Relaxed surfaces of Nd3In4Li2 (Amm2)

Miller indices refer to the conventional cell with roughly a = 4.7 Å, b = 13.1 Å, c = 7.5 Å. A slab's termination, or an adsorbate's site, needn't be the most stable one. Unless it was free, the lattice is the bulk crystal's, which may come from another functional.

A (011) slab (8 In, 4 Li and 6 Nd atoms), relaxed in r2SCAN with the first 7 atoms held:
18
Lattice="4.7594 0 0 0 7.5859 0 0 0 28.0316" pbc="T T F"
Li 2.38 1.757 12.158
Nd 0 4.33 12.177
In 0 0.043 12.267
Li 2.38 6.679 13.698
In 2.38 3.793 14.334
Nd 0 1.654 15.055
Nd 0 5.412 15.937
In 2.38 0.08 7.713
Nd 0 5.636 8.532
Nd 0 1.631 9.453
In 2.38 3.797 9.866
In 2.38 6.743 10.646
In 2.38 7.546 16.614
In 2.38 2.861 17.208
Li 2.38 5.445 18.522
Nd 0 0.489 18.625
In 0 3.802 18.886
Li 2.38 2.889 20.15

A (011) slab (8 In, 4 Li and 6 Nd atoms), relaxed in r2SCAN with the first 7 atoms held:
18
Lattice="4.7594 0 0 0 7.5859 0 0 0 27.2374" pbc="T T F"
In 2.38 2.89 11.281
Nd 0 0.529 12.813
Li 2.38 5.542 12.794
In 0 3.828 12.903
Li 2.38 2.879 14.334
In 2.38 7.578 14.97
Nd 0 5.44 15.691
Li 2.38 6.666 7.744
In 2.38 3.825 8.325
Nd 0 1.792 9.183
Nd 0 5.366 10.066
In 2.38 7.545 10.511
Nd 0 1.603 16.619
In 2.38 3.747 17.251
In 2.38 6.658 17.846
Li 2.38 1.587 19.268
Nd 0 4.374 19.259
In 0 7.541 19.507

A (010) slab (8 In, 4 Li and 6 Nd atoms), relaxed in r2SCAN with the first 8 atoms held:
18
Lattice="4.7594 0 0 0 7.5935 0 0 0 27.981" pbc="T T F"
In 0 0.086 12.116
Nd 0 3.306 12.116
In 2.38 5.805 12.116
Li 2.38 0.849 13.654
In 2.38 3.752 14.327
Nd 0 5.95 14.927
Nd 0 2.153 15.872
In 2.38 7.549 16.471
In 2.38 7.261 7.865
Nd 0 1.802 8.635
Nd 0 5.85 9.453
In 2.38 3.706 9.759
Li 2.38 0.804 10.701
Li 2.38 4.707 17.158
In 2.38 2.033 18.627
In 0 3.935 18.674
Nd 0 7.302 18.687
Li 2.38 4.411 20.221

A (001) slab (12 In, 6 Li and 9 Nd atoms), relaxed in r2SCAN with the first 9 atoms held:
27
Lattice="4.7594 0 0 0 13.1347 0 0 0 25.7511" pbc="T T F"
In 2.38 6.567 11.557
Nd 0 3.756 11.702
Nd 0 9.379 11.702
Nd 0 0 12.854
In 2.38 2.212 13.3
In 2.38 10.923 13.3
In 0 6.567 13.431
Li 2.38 5.029 14.194
Li 2.38 8.105 14.194
In 2.38 0 7.851
Nd 0 2.51 8.015
Nd 0 10.625 8.015
Nd 0 6.567 9.143
In 2.38 4.294 9.363
In 2.38 8.841 9.363
In 0 0 9.791
Li 2.38 1.54 10.444
Li 2.38 11.594 10.444
In 2.38 0 15.377
Nd 0 2.807 15.54
Nd 0 10.327 15.54
Nd 0 6.567 16.57
In 2.38 4.574 17.071
In 2.38 8.561 17.071
In 0 0 17.227
Li 2.38 1.701 17.961
Li 2.38 11.434 17.961

A (131) slab (16 In, 8 Li and 12 Nd atoms), relaxed in r2SCAN with the first 18 atoms held:
36
Lattice="8.9553 0 0 0.6899 8.9352 0 0 0 26.009" pbc="T T F"
Li 2.046 7.533 10.726
In 8.242 0.674 10.869
Nd 4.384 4.976 11.255
Li 5.526 1.502 11.608
In 7.772 3.57 11.62
Nd 2.081 1.927 12.098
Nd 7.567 6.978 12.127
In 1.309 5.123 12.317
In 4.491 8.104 12.286
Li 7.782 1.328 13.692
In 5.713 3.404 13.835
Nd 1.855 7.707 14.221
Li 2.996 4.233 14.575
In 5.242 6.301 14.586
Nd 4.347 0.773 15.093
Nd 8.507 4.658 15.064
In 1.272 1.899 15.252
In 7.735 7.853 15.283
Li 4.472 4.855 7.796
In 2.546 6.869 8.118
Nd 6.982 2.296 8.487
In 1.382 0.805 8.608
Li 8.844 7.606 8.679
Nd 1.126 4.135 9.122
In 3.887 2.385 9.241
In 7.021 5.374 9.23
Nd 5.306 8.214 9.242
Li 5.23 4.048 16.768
In 3.075 6.132 16.783
Nd 7.606 1.506 17.15
In 1.881 0.118 17.61
Li 9.475 7.002 17.66
Nd 5.812 7.254 17.898
Nd 1.895 3.425 18.047
In 7.789 4.69 18.138
In 4.494 1.533 18.167

A (122) slab (16 In, 8 Li and 12 Nd atoms), relaxed in r2SCAN with the first 16 atoms held:
36
Lattice="7.5859 0 0 -3.7852 11.5683 0 0 0 25.4311" pbc="T T F"
Nd 1.654 5.543 10.588
Li -0.907 2.813 10.824
Nd 0.544 11.559 10.925
In 0.043 0.042 10.999
In 2.905 8.73 11.016
In 3.793 3.175 11.348
Nd 5.412 6.044 11.314
Li -2.029 9.59 12.262
In -0.037 4.433 13.169
Nd 1.654 1.626 13.293
Li 2.894 10.465 13.529
Nd 0.544 7.643 13.63
In 2.905 4.814 13.721
In 3.844 7.694 13.704
Nd 5.412 2.128 14.019
In 0.007 10.827 14.052
In 3.785 0.622 7.743
Nd 1.818 9.589 8.013
Li -0.796 6.569 8.177
In 6.661 1.104 8.274
Nd 4.241 3.814 8.268
In 0.063 3.863 8.388
In 3.841 7.089 8.557
Nd -2.204 10.023 8.68
Li 1.748 1.897 9.532
In -0.06 8.369 10.398
Li 5.523 5.641 15.007
In -0.021 0.537 15.974
Nd -2.11 9.354 15.964
Nd 0.528 3.744 16.295
Li 2.792 6.402 16.254
In 3.78 3.703 16.399
In 2.887 0.824 16.48
Nd 1.533 9.872 16.564
In -0.029 6.945 16.687
Li 5.374 1.674 17.539

A (031) slab (12 In, 6 Li and 9 Nd atoms), relaxed in r2SCAN with the first 9 atoms held:
27
Lattice="4.7594 0 0 0 13.148 0 0 0 25.7709" pbc="T T F"
Li 2.38 1.504 11.553
In 2.38 11.598 11.568
In 2.38 4.355 12.419
In 0 0.074 12.504
In 2.38 8.715 12.459
Nd 0 6.559 12.998
Nd 0 2.864 14.113
Nd 0 10.32 14.076
Li 2.38 13.115 14.218
Li 2.38 8.009 7.802
In 2.38 4.894 8.475
In 2.38 10.949 8.531
In 2.38 1.933 8.631
In 0 6.558 8.891
Nd 0 13.027 9.317
Nd 0 9.443 10.237
Nd 0 3.549 10.283
Li 2.38 6.682 10.564
In 2.38 5.109 15.34
Li 2.38 8.224 15.304
In 0 6.896 16.258
In 2.38 2.263 16.441
In 2.38 10.969 16.401
Nd 0 0.061 16.566
Nd 0 4.023 17.615
Li 2.38 6.809 17.803
Nd 0 9.567 17.876

A (102) slab (16 In, 8 Li and 12 Nd atoms), relaxed in r2SCAN with the first 18 atoms held:
36
Lattice="8.9553 0 0 0.6769 8.9297 0 0 0 26.0291" pbc="T T F"
In 1.91 4.346 10.728
In 5.154 7.353 10.728
Nd 3.667 1.569 10.962
Nd 7.791 5.391 10.962
Li 0.223 2.022 11.427
Li 7.599 8.86 11.427
Nd 2.078 7.418 11.863
In 6.462 2.689 12.314
In 4.403 4.911 12.333
In 1.948 1.152 13.696
In 8.336 7.074 13.696
Nd 1.138 4.297 13.93
Nd 5.261 8.12 13.93
Li 4.393 2.659 14.395
Li 6.649 4.75 14.395
Nd 7.827 1.217 14.831
In 3.933 5.418 15.282
In 1.873 7.639 15.301
In 4.425 1.597 7.766
In 7.706 4.638 7.766
Nd 1.268 2.583 8.091
Nd 6.96 7.86 8.091
Li 1.107 6.175 8.511
Li 3.391 8.293 8.511
Nd 4.693 4.598 9.031
In 6.958 2.154 9.33
In 0.734 8.868 9.335
In 5.051 0.895 16.733
In 8.358 3.961 16.733
Nd 2.024 1.981 16.835
Nd 7.504 7.061 16.835
Li 1.694 5.54 17.308
Li 3.98 7.659 17.308
Nd 5.383 3.853 17.71
In 7.64 1.418 18.069
In 1.3 8.257 18.177

A (140) slab (32 In, 16 Li and 24 Nd atoms), relaxed in r2SCAN with the first 34 atoms held:
72
Lattice="12.1719 0 0 -4.7373 14.4293 0 0 0 26.3312" pbc="T T F"
In 4.197 1.425 11.345
In 1.828 8.64 11.345
Nd 1.004 2.059 11.425
Nd -1.365 9.274 11.425
Li 9.037 6.07 11.729
Li 6.668 13.284 11.729
Nd 7.112 2.852 11.814
In 6.108 5.911 11.814
Nd 4.744 10.067 11.814
In 3.739 13.126 11.814
Li 3.655 4.303 11.9
Li 1.286 11.517 11.9
Nd 0.33 5.834 12.203
Nd -2.039 13.049 12.203
In 10.306 3.431 12.283
In 7.937 10.645 12.283
In 3.662 7.081 13.166
In 1.294 14.296 13.166
In 0.475 0.203 14.048
In -1.894 7.418 14.048
Nd 9.454 0.837 14.128
Nd 7.085 8.052 14.128
Li 5.315 4.848 14.432
Li 2.946 12.062 14.432
Nd 3.39 1.63 14.517
In 2.386 4.689 14.517
Nd 1.022 8.845 14.517
In 0.017 11.904 14.517
Li -0.067 3.081 14.602
Li -2.436 10.295 14.602
Nd 8.779 4.612 14.906
Nd 6.411 11.827 14.906
In 6.584 2.209 14.986
In 4.215 9.423 14.986
In 1.849 2.157 8.221
In 5.54 9.874 8.649
In 7.95 2.641 8.669
Nd 4.759 3.317 8.912
Li -1.696 14.275 8.912
Nd -1.249 3.966 9.07
Li 0.523 7.305 9.051
Nd 2.465 10.651 9.081
Nd 8.507 11.157 9.077
In -4.566 14.32 9.137
Li 7.604 5.483 9.201
In -2.254 7.09 9.203
Li 5.286 12.742 9.178
In 1.907 4.776 9.494
Nd 4.091 7.141 9.643
In -0.473 11.839 9.553
Nd 1.687 14.314 9.633
In 9.814 1.064 10.443
In 7.45 8.277 10.442
In -0.097 5.807 15.897
In -2.462 13.008 15.88
Nd 3.286 6.873 16.678
Nd 0.967 14.074 16.703
In 6.449 6.264 16.842
In 4.176 13.353 16.781
Li 1.382 3.443 17.148
In 8.417 10.596 17.135
Li -0.95 10.685 17.137
In 10.738 3.347 17.178
Nd 11.876 0.268 17.252
Nd 9.473 7.491 17.261
Li 6.057 9.121 17.283
Nd 2.524 10.66 17.256
Li 8.454 1.616 17.42
Nd 5.005 3.401 17.417
In 2.859 0.97 17.656
In 0.481 8.207 17.686
In 8.043 4.185 18.113

A (013) slab (20 In, 10 Li and 15 Nd atoms), relaxed in r2SCAN with the first 13 atoms held:
45
Lattice="4.7594 0 0 0 20.0645 0 0 0 26.9947" pbc="T T F"
Nd 0 11.263 11.565
In 2.38 18.603 11.778
In 0 14.351 12.731
Nd 0 3.886 12.986
Li 2.38 16.005 13.189
In 2.38 1.098 13.376
Nd 0 7.793 13.407
In 2.38 10.049 13.427
Li 2.38 12.985 13.771
Nd 0 18.43 14.05
In 2.38 5.705 14.264
In 0 1.453 15.216
Nd 0 11.053 15.472
In 0 20.015 7.992
Nd 0 9.216 8.209
Li 2.38 1.519 8.305
In 2.38 15.68 8.423
In 2.38 6.745 8.492
Nd 0 13.459 8.494
Li 2.38 18.592 8.751
Nd 0 4.248 9.034
In 2.38 11.269 9.173
In 0 7.059 10.414
Nd 0 16.769 10.477
In 2.38 2.997 10.844
Li 2.38 8.762 10.756
In 2.38 13.911 10.872
Nd 0 0.709 10.972
Li 2.38 5.801 11.348
Li 2.38 3.041 15.599
Nd 0 15.013 15.799
In 2.38 8.25 15.87
In 2.38 17.274 15.954
Li 2.38 0.067 16.199
Nd 0 5.522 16.587
In 2.38 12.914 16.738
In 0 8.61 17.721
Li 2.38 10.306 18.007
Nd 0 17.893 18.142
Nd 0 1.865 18.303
In 2.38 3.97 18.336
In 2.38 15.47 18.347
Li 2.38 7 18.702
Nd 0 13.247 18.83
In 2.38 20.038 19.139

A (111) slab (12 In, 6 Li and 9 Nd atoms), relaxed in r2SCAN with the first 9 atoms held:
27
Lattice="7.5859 0 0 -3.7852 8.116 0 0 0 26.4711" pbc="T T F"
Li -0.907 5.406 11.615
In 3.793 5.921 11.988
Nd 4.33 2.778 12.651
In 0.043 2.851 12.704
In -0.037 7.714 13.287
In 6.691 0.141 13.68
Nd 1.654 5.109 14.338
Li 1.757 1.367 14.567
Nd -2.174 5.824 14.856
Li 3.065 0.031 7.797
In 0.088 0.659 8.158
Nd 4.233 5.548 8.901
In 0.172 5.608 8.932
In 3.723 2.411 9.44
In -0.96 2.998 9.759
Nd 1.685 7.955 10.465
Li 1.757 4.119 10.731
Nd 1.623 0.517 11.004
Li -0.881 2.609 15.416
In 3.77 3.085 15.729
Nd 0.525 8.087 16.445
In -0.007 0.069 16.688
In 0.016 4.957 17.22
In 2.984 5.374 17.65
Nd 1.714 2.44 18.054
Nd 5.458 3.013 18.325
Li -2.1 6.572 18.354
